Relaxed structures: I41/a BaWO4(001) on P4mm PbTiO3(100)

1 cell of BaWO4(001) on 2 of PbTiO3(100), with [010] along [011]; the film is strained by +4.2% and −1.8% in the plane and −2.0% along its normal. The learned potential PET-MAD placed the film on the substrate, for up to three pairs of terminations. DFT then relaxed up to 6 Å on each side of the interface, with the rest of the substrate held and the rest of the film rigid, and the same atoms of each slab alone.

The interface (6 Ba, 54 O, 10 Pb, 10 Ti and 6 W atoms), relaxed in r2SCAN+rVV10:
86
Lattice="3.8953 4.1329 0 -3.8953 4.1329 0 0 0 50.4" pbc="T T F"
O -1.95 2.581 6.843
O 1.945 2.581 6.843
Pb 0.01 3.959 6.854
Pb 0.01 8.092 6.854
Ti -1.944 2.214 8.69
Ti 1.952 2.214 8.69
O -0.002 2.579 8.722
O -1.954 4.572 8.703
O 1.941 4.572 8.703
O -0.002 6.712 8.722
O -1.951 2.558 10.695
O 1.944 2.558 10.695
Pb 0.008 4.118 10.719
Pb 0.008 8.251 10.719
Ti -1.948 2.231 12.629
Ti 1.948 2.231 12.629
O 0 2.542 12.629
O -1.948 4.576 12.629
O 1.948 4.576 12.629
O 0 6.676 12.629
Pb 0 0.016 14.576
O -1.948 2.542 14.576
O 1.948 2.542 14.576
Pb 0 4.149 14.576
Ti -1.948 2.231 16.524
Ti 1.948 2.231 16.524
O 0 2.542 16.524
O -1.948 4.576 16.524
O 1.948 4.576 16.524
O 0 6.676 16.524
Pb 0 0.016 18.472
O -1.948 2.542 18.472
O 1.948 2.542 18.472
Pb 0 4.149 18.472
O 0.003 2.538 20.341
Ti -1.928 2.238 20.401
Ti 1.932 2.214 20.399
O -1.948 4.578 20.38
O 1.948 4.594 20.451
O -0.003 6.673 20.481
Pb -0.003 0.047 22.405
O 1.804 2.452 22.373
O -1.812 2.578 22.358
Pb 0.023 4.225 22.446
O 0.012 6.599 24.038
Ti -1.961 2.209 24.199
Ti 1.957 2.215 24.236
O 1.934 4.587 24.154
O -1.892 4.599 24.431
O 0.006 2.501 24.543
O 2.425 2.899 26.237
O 1.447 6.551 26.283
Ba -0.072 3.539 26.937
W 0.041 7.212 27.178
O 0.416 0.589 27.745
O -0.179 6.015 28.466
O 1.599 3.961 29.092
O -1.55 2.73 29.194
Ba -2.133 5.392 30.141
W 1.812 5.416 30.116
O -0.677 0.891 31.145
O 0.368 5.71 31.144
O 1.271 2.955 32.19
O -1.58 3.644 32.187
W -0.156 3.297 33.207
Ba -0.155 7.432 33.21
O -0.498 1.836 34.184
O 0.184 4.756 34.186
O 2.134 2.691 35.298
O -2.442 3.903 35.3
W -2.102 5.365 36.278
Ba 1.792 5.365 36.275
O 0.368 1.577 37.297
O -0.677 5.024 37.298
O -2.625 2.955 38.342
O 2.316 3.644 38.339
Ba -0.155 3.301 39.369
W -0.156 7.429 39.356
O 0.206 0.623 40.324
O -0.523 5.969 40.322
O -1.775 2.753 41.462
O 1.457 3.84 41.468
Ba -2.109 5.366 42.437
W 1.787 5.365 42.382
O -0.69 0.959 43.396
O 0.367 5.648 43.392

The strained slab of I41/a BaWO4(001) alone (6 Ba, 24 O and 6 W atoms), relaxed in r2SCAN+rVV10:
36
Lattice="3.8953 4.1329 0 -3.8953 4.1329 0 0 0 30.72" pbc="T T F"
O 2.414 3.174 6.72
O 1.34 6.755 6.719
Ba -0.071 2.891 7.672
W -0.071 7.027 7.742
O 0.256 0.281 8.665
O -0.399 5.501 8.657
O -1.659 2.285 9.769
O 1.52 3.498 9.771
Ba -2.015 4.959 10.742
W 1.881 4.958 10.743
O 3.306 4.616 11.762
O 0.456 5.302 11.761
O 1.359 2.547 12.806
O -1.492 3.237 12.803
W -0.068 2.89 13.823
Ba -0.067 7.025 13.826
O -0.41 1.429 14.801
O 0.272 4.349 14.803
O -2.355 3.496 15.917
O -1.673 6.416 15.914
W -2.015 4.957 16.894
Ba 1.879 4.958 16.892
O 0.456 1.169 17.913
O -0.589 4.616 17.914
O 2.403 3.237 18.955
O 1.359 6.68 18.958
Ba -0.067 2.893 19.985
W -0.068 7.022 19.972
O -3.601 4.348 20.941
O -0.435 5.562 20.939
O -1.687 2.345 22.079
O 1.545 3.433 22.085
W 1.875 4.957 22.998
Ba -2.021 4.959 23.053
O 3.293 4.684 24.013
O 0.455 5.24 24.009

The interface (6 Ba, 54 O, 10 Pb, 10 Ti and 6 W atoms), relaxed in r2SCAN+rVV10:
86
Lattice="3.8953 4.1329 0 -3.8953 4.1329 0 0 0 50.4" pbc="T T F"
O 0.003 2.51 6.642
O 0.003 6.643 6.642
Ti -1.95 2.236 6.83
Ti 1.945 2.236 6.83
O -1.947 4.601 6.752
O 1.948 4.601 6.752
Pb 0 0.076 8.495
Pb 0 4.209 8.495
O -1.948 2.512 8.64
O 1.948 2.512 8.64
Ti -1.954 2.227 10.626
Ti 1.941 2.227 10.626
O 0.001 2.549 10.603
O -1.949 4.594 10.606
O 1.946 4.594 10.606
O 0.001 6.682 10.603
Pb 0 0.016 12.539
O -1.948 2.542 12.539
O 1.948 2.542 12.539
Pb 0 4.149 12.539
Ti -1.948 2.231 14.487
Ti 1.948 2.231 14.487
O 0 2.542 14.487
O -1.948 4.576 14.487
O 1.948 4.576 14.487
O 0 6.676 14.487
Pb 0 0.016 16.434
O -1.948 2.542 16.434
O 1.948 2.542 16.434
Pb 0 4.149 16.434
Ti -1.948 2.231 18.382
Ti 1.948 2.231 18.382
O 0 2.542 18.382
O -1.948 4.576 18.382
O 1.948 4.576 18.382
O 0 6.676 18.382
O -1.948 2.554 20.316
O 1.945 2.553 20.325
Pb 0.003 4.124 20.307
Pb 3.892 4.134 20.283
Ti -1.971 2.192 22.29
Ti 1.971 2.24 22.339
O 0.009 2.483 22.319
O 1.833 4.541 22.318
O -1.824 4.602 22.3
O -0.01 6.782 22.252
O -1.991 2.614 24.087
Pb -0.052 3.945 24.138
Pb 0.03 8.148 24.178
O 1.996 2.551 24.277
O -0.544 2.23 26.478
O 0.536 7.015 26.528
Ba 1.959 2.332 27.273
W -1.958 2.436 27.517
O 1.563 4.986 28.287
O -1.614 3.893 28.506
O 0.353 1.756 29.444
O -0.34 7.112 29.475
W 0.056 0.3 30.443
Ba 0.067 4.442 30.467
O -2.409 4.103 31.466
O 2.531 4.79 31.465
O 0.583 2.724 32.508
O -0.462 6.168 32.511
Ba -1.887 2.379 33.531
W 2.007 2.377 33.528
O 2.347 3.836 34.507
O -2.231 5.049 34.505
O -0.28 2.983 35.621
O 0.401 5.904 35.619
Ba 0.059 0.312 36.596
W 0.06 4.444 36.599
O 1.486 4.103 37.619
O -1.365 4.79 37.618
O -0.462 2.034 38.663
O 0.583 6.857 38.66
W -1.889 2.376 39.677
Ba 2.007 2.381 39.69
O -1.526 3.836 40.645
O 1.639 5.049 40.643
O 0.388 1.833 41.783
O -0.276 7.053 41.789
W 0.054 0.312 42.703
Ba 0.054 4.446 42.758
O -2.422 4.172 43.717
O 2.53 4.728 43.713
